Relaxed crystal structures

NiMnO2 (R-3m), relaxed in r2SCAN+U:
{"group": "R-3m", "cell": {"a": 3.051, "c": 14.842}, "sites": [["Mn", "3a", 0, 0, 0], ["Ni", "3b", 0, 0, 0.5], ["O", "6c", 0, 0, 0.2459]]}

Ni10Co5O16 (R-3m), relaxed in r2SCAN+U:
{"group": "R-3m", "cell": {"a": 5.901, "c": 28.906}, "sites": [["Co", "9e", 0.5, 0, 0], ["Co", "6c", 0, 0, 0.2487], ["Ni", "3b", 0, 0, 0.5], ["Ni", "9d", 0.5, 0, 0.5], ["Ni", "18h", 0.5025, 0.4975, 0.2512], ["O", "6c", 0, 0, 0.1253], ["O", "6c", 0, 0, 0.3758], ["O", "18h", 0.5035, 0.4965, 0.1246], ["O", "18h", 0.4845, 0.5155, 0.3802]]}

Ni18Co5O24 (P-3m1), relaxed in r2SCAN+U:
{"group": "P-3m1", "cell": {"a": 5.899, "c": 14.498}, "sites": [["Co", "3e", 0.5, 0, 0], ["Co", "2d", "1/3", "2/3", 0.8304], ["Ni", "1b", 0, 0, 0.5], ["Ni", "3f", 0.5, 0, 0.5], ["Ni", "6i", 0.1642, 0.8358, 0.1643], ["Ni", "2d", "1/3", "2/3", 0.3324], ["Ni", "6i", 0.8336, 0.1664, 0.3332], ["O", "6i", 0.8172, 0.1828, 0.0944], ["O", "2d", "1/3", "2/3", 0.0845], ["O", "2c", 0, 0, 0.251], ["O", "6i", 0.5043, 0.4957, 0.249], ["O", "2d", "1/3", "2/3", 0.5829], ["O", "6i", 0.1674, 0.8326, 0.4163]]}

Ni10Co5O16 (R-3m), relaxed in r2SCANh:
{"group": "R-3m", "cell": {"a": 5.859, "c": 28.848}, "sites": [["Ni", "3a", 0, 0, 0], ["Ni", "9e", 0.5, 0, 0], ["Ni", "18h", 0.1642, 0.8358, 0.5822], ["Co", "6c", 0, 0, 0.2517], ["Co", "9d", 0.5, 0, 0.5], ["O", "6c", 0, 0, 0.1248], ["O", "6c", 0, 0, 0.3747], ["O", "18h", 0.1499, 0.8501, 0.2141], ["O", "18h", 0.1634, 0.8366, 0.7086]]}
